Relaxed structures from a DFT study of CNMe adsorbed on hydroxylated α-Al2O3(0001), with 15.3 bridging OH per nm²

They can include metastable forms and reference structures, such as a clean host or a free molecule. Learned potentials proposed many of the starting structures, and made any amorphous part.

The free adsorbate (C2H3N), relaxed in r2SCAN+rVV10:
6
C2H3N
C 2.083 -0.068 0.247
N 0.925 -0.031 0.11
C -0.478 0.016 -0.057
H -0.777 -0.665 -0.852
H -0.969 -0.279 0.87
H -0.785 1.028 -0.318

A slab (Al49C2H24NO84), relaxed in r2SCAN+rVV10 with the first 35 atoms held:
160
Lattice="12.5758 0 0 -6.2879 10.891 0 0 0 28" pbc="T T F"
Al 0.001 0 5
Al 8.085 1.556 5
Al 3.594 3.112 5
Al -0.897 4.668 5
Al 7.187 6.224 5
Al 2.696 7.78 5
Al -1.796 9.335 5
O 11.002 0.59 5.137
O 1.299 1.069 5.137
O 3.871 1.453 5.137
O 6.511 2.146 5.137
O 9.383 2.625 5.137
O -0.621 3.009 5.137
O 2.019 3.702 5.137
O 4.892 4.181 5.137
O 7.464 4.565 5.137
O -2.472 5.258 5.137
O 0.401 5.737 5.137
O 2.972 6.121 5.137
O 5.612 6.814 5.137
O -4.091 7.293 5.137
O -1.519 7.677 5.137
O 1.121 8.369 5.137
O 3.994 8.848 5.137
O 6.565 9.233 5.137
O -3.37 9.925 5.137
O -0.498 10.404 5.137
O 2.074 10.789 5.137
Al 5.391 1.038 6.002
Al 0.899 2.594 6.002
Al 8.984 4.149 6.002
Al 4.492 5.705 6.002
Al 0.001 7.261 6.002
Al -4.49 8.817 6.002
Al 3.594 10.373 6.002
Al 2.695 0.519 6.281
Al 10.78 2.075 6.281
Al 6.289 3.631 6.281
Al 1.797 5.187 6.281
Al -2.694 6.742 6.28
Al 5.39 8.299 6.281
Al 0.899 9.854 6.281
O 4.275 0.066 7.281
O 6.789 0.559 7.279
O 9.598 0.932 7.279
O -0.216 1.622 7.28
O 2.298 2.116 7.28
O 5.106 2.489 7.279
O 7.868 3.177 7.281
O 10.382 3.67 7.276
O 0.616 4.045 7.28
O 3.376 4.732 7.283
O 5.889 5.226 7.279
O 8.698 5.601 7.277
O -1.114 6.29 7.278
O 1.4 6.783 7.278
O 4.207 7.155 7.28
O 6.97 7.844 7.28
O -3.092 8.338 7.278
O -0.283 8.713 7.279
O 2.479 9.4 7.281
O 4.992 9.894 7.278
O -4.775 10.268 7.278
Al 0 -0.001 8.15
Al -0.898 4.668 8.148
Al 8.088 1.554 8.153
Al 3.595 3.11 8.151
Al 7.188 6.221 8.151
Al 2.696 7.779 8.151
Al -1.795 9.333 8.15
Al 5.39 1.038 8.61
Al 0.892 2.595 8.613
Al 8.981 4.147 8.611
Al 4.488 5.706 8.613
Al -0.002 7.262 8.611
Al -4.494 8.816 8.61
Al 3.592 10.374 8.613
O 8.361 0.119 9.466
O 11.186 0.478 9.467
O 1.115 0.965 9.463
O 3.87 1.677 9.463
O 6.695 2.033 9.468
O 9.196 2.518 9.466
O -0.625 3.232 9.463
O 2.199 3.587 9.481
O 4.703 4.076 9.47
O 7.461 4.788 9.461
O -2.289 5.149 9.458
O 0.213 5.634 9.462
O 2.97 6.342 9.469
O 5.795 6.7 9.47
O 8.297 7.187 9.465
O -1.522 7.901 9.462
O 1.305 8.256 9.469
O 3.808 8.742 9.466
O 6.565 9.456 9.462
O -3.187 9.812 9.467
O -0.685 10.299 9.467
Al 2.695 0.516 10.377
Al 10.78 2.073 10.404
Al 6.294 3.629 10.383
Al 1.791 5.187 10.391
Al -2.695 6.739 10.384
Al 5.393 8.297 10.388
Al 0.9 9.852 10.387
Al 12.555 0.021 10.718
Al 8.066 1.575 10.726
Al 3.574 3.13 10.722
Al -0.93 4.68 10.714
Al 7.164 6.244 10.724
Al 2.675 7.802 10.722
Al -1.819 9.352 10.722
O 6.936 0.442 11.611
H 4.839 0.589 11.637
O 9.601 1.099 11.579
O -0.425 1.533 11.62
O 2.468 1.991 11.633
O 5.117 2.654 11.567
O 7.662 3.099 11.626
O 10.52 3.558 11.596
H 8.424 3.704 11.644
O 0.614 4.226 11.574
O 3.175 4.65 11.643
O 6.042 5.109 11.613
O 8.707 5.767 11.562
O -1.322 6.206 11.623
O 1.552 6.669 11.617
H -0.572 6.825 11.642
O 4.214 7.322 11.572
O 6.763 7.765 11.629
O -2.944 8.222 11.608
O -0.277 8.876 11.566
O 2.272 9.321 11.629
O 5.142 9.777 11.606
O -4.766 10.437 11.566
O -2.213 10.877 11.628
H 0.308 2.167 11.681
H 3.93 5.264 11.656
H 7.517 8.379 11.653
H 3.022 9.941 11.653
H 7.337 0.159 12.436
H 2.942 1.634 12.389
H 6.455 4.818 12.43
H 1.964 6.386 12.437
H -2.555 7.931 12.436
H 5.533 9.504 12.438
H 9.788 1.37 12.478
H 5.31 2.908 12.469
H -1.752 3.35 12.489
H 0.655 4.583 12.461
H 8.892 5.991 12.473
H 4.382 7.601 12.472
H -0.106 9.129 12.473
H -4.619 10.72 12.468
H 2.386 3.675 13.648
C -0.575 3.186 14.399
N 0.58 3.261 14.541
C 1.99 3.357 14.618
H 2.406 2.383 14.878
H 2.266 4.076 15.389

A slab (Al49C2H24NO84), relaxed in r2SCAN+rVV10 with the first 35 atoms held:
160
Lattice="12.5758 0 0 -6.2879 10.891 0 0 0 28" pbc="T T F"
Al 0.001 0 5
Al 8.085 1.556 5
Al 3.594 3.112 5
Al -0.897 4.668 5
Al 7.187 6.224 5
Al 2.696 7.78 5
Al -1.796 9.335 5
O 11.002 0.59 5.137
O 1.299 1.069 5.137
O 3.871 1.453 5.137
O 6.511 2.146 5.137
O 9.383 2.625 5.137
O -0.621 3.009 5.137
O 2.019 3.702 5.137
O 4.892 4.181 5.137
O 7.464 4.565 5.137
O -2.472 5.258 5.137
O 0.401 5.737 5.137
O 2.972 6.121 5.137
O 5.612 6.814 5.137
O -4.091 7.293 5.137
O -1.519 7.677 5.137
O 1.121 8.369 5.137
O 3.994 8.848 5.137
O 6.565 9.233 5.137
O -3.37 9.925 5.137
O -0.498 10.404 5.137
O 2.074 10.789 5.137
Al 5.391 1.038 6.002
Al 0.899 2.594 6.002
Al 8.984 4.149 6.002
Al 4.492 5.705 6.002
Al 0.001 7.261 6.002
Al -4.49 8.817 6.002
Al 3.594 10.373 6.002
Al 2.696 0.519 6.281
Al 10.78 2.075 6.281
Al 6.289 3.631 6.281
Al 1.797 5.188 6.281
Al -2.694 6.743 6.28
Al 5.39 8.298 6.282
Al 0.899 9.854 6.28
O 4.275 0.065 7.281
O 6.789 0.559 7.278
O 9.599 0.933 7.279
O -0.216 1.621 7.282
O 2.298 2.115 7.28
O 5.106 2.489 7.278
O 7.869 3.177 7.28
O 10.383 3.67 7.278
O 0.615 4.044 7.28
O 3.375 4.732 7.282
O 5.89 5.227 7.277
O 8.699 5.601 7.278
O -1.115 6.289 7.279
O 1.399 6.782 7.277
O 4.207 7.156 7.279
O 6.97 7.845 7.281
O -3.093 8.339 7.278
O -0.284 8.712 7.277
O 2.48 9.401 7.279
O 4.992 9.895 7.279
O -4.775 10.269 7.28
Al -0.896 4.668 8.149
Al -1.794 9.333 8.15
Al 8.087 1.554 8.15
Al 3.595 3.111 8.152
Al 7.186 6.222 8.151
Al 2.695 7.778 8.152
Al -6.287 10.889 8.152
Al 5.389 1.037 8.61
Al 0.896 2.596 8.611
Al 8.979 4.15 8.61
Al 4.486 5.708 8.614
Al -0.001 7.261 8.612
Al -4.495 8.816 8.611
Al 3.591 10.372 8.612
O 8.36 0.122 9.463
O 11.186 0.478 9.47
O 1.113 0.968 9.47
O 3.87 1.676 9.463
O 6.694 2.034 9.467
O 9.196 2.52 9.465
O -0.622 3.23 9.468
O 2.197 3.585 9.48
O 4.705 4.075 9.463
O 7.461 4.789 9.462
O -2.29 5.145 9.465
O 0.213 5.63 9.463
O 2.966 6.344 9.464
O 5.796 6.702 9.468
O 8.298 7.188 9.466
O -1.522 7.899 9.461
O 1.306 8.261 9.459
O 3.808 8.743 9.467
O 6.564 9.457 9.465
O -3.186 9.812 9.467
O -0.685 10.299 9.466
Al 2.698 0.516 10.374
Al 10.776 2.072 10.386
Al 6.29 3.631 10.386
Al 1.797 5.188 10.402
Al -2.694 6.74 10.385
Al 5.389 8.297 10.392
Al 0.901 9.851 10.384
Al 12.556 0.02 10.724
Al 8.06 1.575 10.722
Al 3.574 3.136 10.723
Al -0.922 4.687 10.715
Al 7.163 6.245 10.722
Al 2.671 7.796 10.725
Al -1.817 9.351 10.722
O 6.934 0.443 11.606
H 4.846 0.583 11.637
O 9.602 1.099 11.568
O -0.42 1.544 11.634
O 2.478 1.985 11.642
H 0.319 2.174 11.633
O 5.116 2.658 11.57
O 7.663 3.097 11.627
O -2.049 3.555 11.606
H 8.416 3.712 11.647
O 0.608 4.222 11.595
O 3.167 4.649 11.624
O 6.042 5.111 11.61
O 8.706 5.767 11.566
O -1.321 6.209 11.623
O 1.534 6.675 11.593
H -0.565 6.822 11.636
O 4.214 7.323 11.564
O 6.765 7.766 11.629
O -2.941 8.221 11.612
H 7.519 8.379 11.649
O -0.275 8.877 11.561
O 2.269 9.321 11.625
O 5.143 9.782 11.612
O -4.762 10.436 11.565
O -2.211 10.877 11.627
H 3.903 5.28 11.666
H 3.024 9.933 11.651
H 7.321 0.153 12.435
H 2.991 1.625 12.372
H -1.648 3.276 12.432
H 6.439 4.83 12.437
H -2.54 7.931 12.434
H 5.527 9.485 12.44
H 9.761 1.365 12.473
H 5.281 2.94 12.469
H 0.728 4.634 12.452
H 8.873 6.028 12.471
H 1.811 6.484 12.497
H 4.363 7.535 12.484
H -0.087 9.091 12.474
H -4.592 10.695 12.469
H 1.416 2.666 13.586
C 1.33 3.016 14.617
N 1.537 4.416 14.634
C 1.737 5.562 14.553
H 0.337 2.786 15.004
H 2.08 2.53 15.241

A slab (Al49C2H24NO84), relaxed in r2SCAN+rVV10 with the first 35 atoms held:
160
Lattice="12.5758 0 0 -6.2879 10.891 0 0 0 28" pbc="T T F"
Al 0.001 0 5
Al 8.085 1.556 5
Al 3.594 3.112 5
Al -0.897 4.668 5
Al 7.187 6.224 5
Al 2.696 7.78 5
Al -1.796 9.335 5
O 11.002 0.59 5.137
O 1.299 1.069 5.137
O 3.871 1.453 5.137
O 6.511 2.146 5.137
O 9.383 2.625 5.137
O -0.621 3.009 5.137
O 2.019 3.702 5.137
O 4.892 4.181 5.137
O 7.464 4.565 5.137
O -2.472 5.258 5.137
O 0.401 5.737 5.137
O 2.972 6.121 5.137
O 5.612 6.814 5.137
O -4.091 7.293 5.137
O -1.519 7.677 5.137
O 1.121 8.369 5.137
O 3.994 8.848 5.137
O 6.565 9.233 5.137
O -3.37 9.925 5.137
O -0.498 10.404 5.137
O 2.074 10.789 5.137
Al 5.391 1.038 6.002
Al 0.899 2.594 6.002
Al 8.984 4.149 6.002
Al 4.492 5.705 6.002
Al 0.001 7.261 6.002
Al -4.49 8.817 6.002
Al 3.594 10.373 6.002
Al 2.695 0.519 6.281
Al 10.78 2.075 6.281
Al 6.289 3.631 6.281
Al 1.797 5.187 6.281
Al -2.695 6.743 6.28
Al 5.391 8.299 6.281
Al 0.899 9.854 6.28
O 4.276 0.066 7.279
O 6.789 0.559 7.277
O 9.598 0.933 7.278
O -0.216 1.622 7.28
O 2.297 2.117 7.279
O 5.107 2.49 7.278
O 7.869 3.177 7.28
O 10.383 3.671 7.278
O 0.616 4.045 7.279
O 3.376 4.732 7.283
O 5.89 5.226 7.279
O 8.699 5.6 7.278
O -1.114 6.289 7.28
O 1.4 6.783 7.279
O 4.207 7.155 7.28
O 6.97 7.844 7.28
O -3.092 8.338 7.277
O -0.283 8.712 7.279
O 2.478 9.4 7.281
O 4.991 9.894 7.277
O -4.775 10.268 7.277
Al -0.896 4.667 8.147
Al 8.086 1.554 8.151
Al 3.596 3.109 8.151
Al 7.188 6.222 8.151
Al 2.696 7.778 8.15
Al -1.797 9.334 8.15
Al -6.287 10.889 8.153
Al 5.388 1.038 8.611
Al 0.896 2.592 8.612
Al 8.98 4.15 8.61
Al 4.489 5.706 8.612
Al -0.003 7.264 8.611
Al -4.495 8.818 8.612
Al 3.592 10.374 8.612
O 8.36 0.12 9.463
O 11.186 0.478 9.467
O 1.111 0.963 9.462
O 3.868 1.677 9.459
O 6.696 2.034 9.466
O 9.198 2.521 9.465
O -0.619 3.236 9.466
O 2.198 3.591 9.479
O 4.704 4.076 9.469
O 7.462 4.788 9.463
O -2.289 5.147 9.465
O 0.215 5.636 9.466
O 2.971 6.342 9.468
O 5.795 6.701 9.469
O 8.298 7.187 9.464
O -1.522 7.9 9.463
O 1.305 8.256 9.47
O 3.807 8.743 9.466
O 6.561 9.455 9.46
O -3.187 9.813 9.463
O -0.683 10.299 9.464
Al 2.69 0.513 10.389
Al 10.782 2.072 10.386
Al 6.292 3.629 10.384
Al 1.796 5.186 10.387
Al -2.696 6.743 10.388
Al 5.393 8.298 10.39
Al 0.899 9.853 10.386
Al 12.557 0.019 10.727
Al 8.064 1.576 10.722
Al 3.576 3.124 10.721
Al -0.926 4.688 10.712
Al 7.163 6.246 10.722
Al 2.676 7.803 10.72
Al -1.82 9.357 10.72
O 6.939 0.443 11.61
H 4.826 0.601 11.64
O 9.605 1.098 11.565
O -0.427 1.544 11.625
O 2.45 2 11.602
O 5.12 2.651 11.562
O 7.663 3.097 11.628
O -2.047 3.556 11.607
O 0.608 4.236 11.6
O 3.177 4.647 11.64
O 6.039 5.11 11.61
O 8.704 5.767 11.568
O -1.322 6.209 11.628
O 1.561 6.665 11.623
H -0.582 6.839 11.646
O 4.213 7.324 11.574
O 6.763 7.765 11.625
O -2.949 8.225 11.6
O -0.278 8.876 11.567
O 2.273 9.322 11.628
O 5.141 9.779 11.611
H 3.026 9.938 11.648
O -4.769 10.441 11.567
O -2.216 10.879 11.621
H 0.334 2.146 11.669
H 8.418 3.71 11.651
H 3.935 5.258 11.653
H 7.511 8.387 11.652
H 7.337 0.155 12.435
H 2.82 1.646 12.415
H -1.641 3.263 12.426
H 0.672 4.675 12.449
H 6.441 4.822 12.433
H 2.006 6.386 12.427
H -2.586 7.966 12.45
H 5.537 9.519 12.447
H 9.783 1.343 12.473
H 5.308 2.877 12.472
H 8.87 6.03 12.472
H 4.384 7.612 12.47
H -0.119 9.143 12.472
H -4.636 10.646 12.498
H 2.391 3.692 13.627
C 1.611 0.831 14.49
N 1.803 1.976 14.594
C 2.042 3.371 14.614
H 1.118 3.892 14.868
H 2.796 3.603 15.366

A slab (Al49C2H24NO84), relaxed in r2SCAN+rVV10 with the first 35 atoms held:
160
Lattice="12.5758 0 0 -6.2879 10.891 0 0 0 28" pbc="T T F"
Al 0.001 0 5
Al 8.085 1.556 5
Al 3.594 3.112 5
Al -0.897 4.668 5
Al 7.187 6.224 5
Al 2.696 7.78 5
Al -1.796 9.335 5
O 11.002 0.59 5.137
O 1.299 1.069 5.137
O 3.871 1.453 5.137
O 6.511 2.146 5.137
O 9.383 2.625 5.137
O -0.621 3.009 5.137
O 2.019 3.702 5.137
O 4.892 4.181 5.137
O 7.464 4.565 5.137
O -2.472 5.258 5.137
O 0.401 5.737 5.137
O 2.972 6.121 5.137
O 5.612 6.814 5.137
O -4.091 7.293 5.137
O -1.519 7.677 5.137
O 1.121 8.369 5.137
O 3.994 8.848 5.137
O 6.565 9.233 5.137
O -3.37 9.925 5.137
O -0.498 10.404 5.137
O 2.074 10.789 5.137
Al 5.391 1.038 6.002
Al 0.899 2.594 6.002
Al 8.984 4.149 6.002
Al 4.492 5.705 6.002
Al 0.001 7.261 6.002
Al -4.49 8.817 6.002
Al 3.594 10.373 6.002
Al 2.696 0.519 6.281
Al 10.78 2.075 6.281
Al 6.289 3.631 6.281
Al 1.797 5.187 6.281
Al -2.694 6.743 6.281
Al 5.39 8.299 6.281
Al 0.899 9.854 6.281
O 4.275 0.066 7.281
O 6.789 0.56 7.279
O 9.597 0.934 7.279
O -0.216 1.621 7.279
O 2.298 2.114 7.276
O 5.107 2.489 7.279
O 7.868 3.178 7.282
O 10.38 3.673 7.28
O 0.615 4.045 7.277
O 3.379 4.734 7.279
O 5.892 5.227 7.278
O 8.7 5.601 7.281
O -1.116 6.288 7.283
O 1.398 6.782 7.279
O 4.208 7.156 7.279
O 6.971 7.845 7.28
O -3.092 8.339 7.278
O -0.284 8.712 7.279
O 2.478 9.4 7.281
O 4.992 9.894 7.277
O -4.775 10.267 7.279
Al 0.001 -0.001 8.149
Al 7.188 6.223 8.147
Al 8.086 1.554 8.152
Al 3.594 3.111 8.15
Al -0.895 4.665 8.152
Al 2.696 7.777 8.153
Al -1.795 9.335 8.15
Al 5.387 1.04 8.613
Al 0.898 2.594 8.611
Al 8.981 4.15 8.612
Al 4.488 5.705 8.611
Al -0.002 7.26 8.613
Al -4.493 8.82 8.611
Al 3.59 10.372 8.611
O 8.361 0.122 9.463
O 11.185 0.476 9.463
O 1.112 0.962 9.463
O 3.868 1.676 9.464
O 6.695 2.035 9.471
O 9.197 2.522 9.469
O -0.628 3.231 9.454
O 2.208 3.591 9.457
O 4.709 4.076 9.464
O 7.465 4.79 9.468
O -2.295 5.144 9.484
O 0.21 5.629 9.466
O 2.969 6.344 9.463
O 5.796 6.702 9.465
O 8.3 7.191 9.466
O -1.52 7.901 9.466
O 1.303 8.257 9.469
O 3.806 8.743 9.466
O 6.562 9.454 9.463
O -3.187 9.813 9.47
O -0.683 10.301 9.466
Al 2.695 0.519 10.393
Al 10.782 2.072 10.379
Al 6.288 3.629 10.39
Al 1.799 5.184 10.39
Al -2.693 6.744 10.387
Al 5.387 8.296 10.387
Al 0.901 9.854 10.387
Al 12.553 0.016 10.719
Al 8.065 1.577 10.725
Al 3.572 3.133 10.719
Al -0.914 4.681 10.726
Al 7.161 6.243 10.711
Al 2.671 7.797 10.726
Al -1.816 9.363 10.72
O 0.633 4.21 11.542
O 6.942 0.444 11.612
O 9.608 1.1 11.565
O -0.421 1.538 11.619
O 2.433 2.007 11.596
H 0.342 2.141 11.64
O 5.111 2.655 11.568
O 7.664 3.099 11.635
O -2.023 3.546 11.632
O 3.171 4.652 11.624
O 6.039 5.112 11.607
O 8.695 5.79 11.601
O -1.312 6.213 11.629
O 1.539 6.669 11.602
H -0.546 6.815 11.642
O 4.214 7.32 11.566
O 6.764 7.764 11.627
O -2.934 8.225 11.62
H 7.505 8.393 11.644
O -0.278 8.884 11.572
O 2.273 9.321 11.628
O 5.137 9.777 11.606
H 3.028 9.934 11.648
O -4.771 10.433 11.57
O -2.223 10.879 11.628
H 4.81 0.612 11.657
H 8.417 3.712 11.666
H 3.922 5.269 11.652
H 7.343 0.158 12.436
H -1.564 3.209 12.407
H 6.435 4.828 12.434
H 1.885 6.369 12.446
H -2.498 7.955 12.432
H 5.521 9.502 12.441
H 9.786 1.353 12.47
H 2.765 1.764 12.463
H 5.266 2.913 12.476
H 0.846 4.27 12.474
H 8.747 6.223 12.454
H 4.381 7.566 12.475
H -0.111 9.161 12.472
H -4.61 10.697 12.476
H -2.026 5.571 13.59
H 9.62 4.321 14.45
C -2.096 4.988 14.513
N -0.908 4.226 14.629
C 0.095 3.631 14.675
H -2.197 5.638 15.382
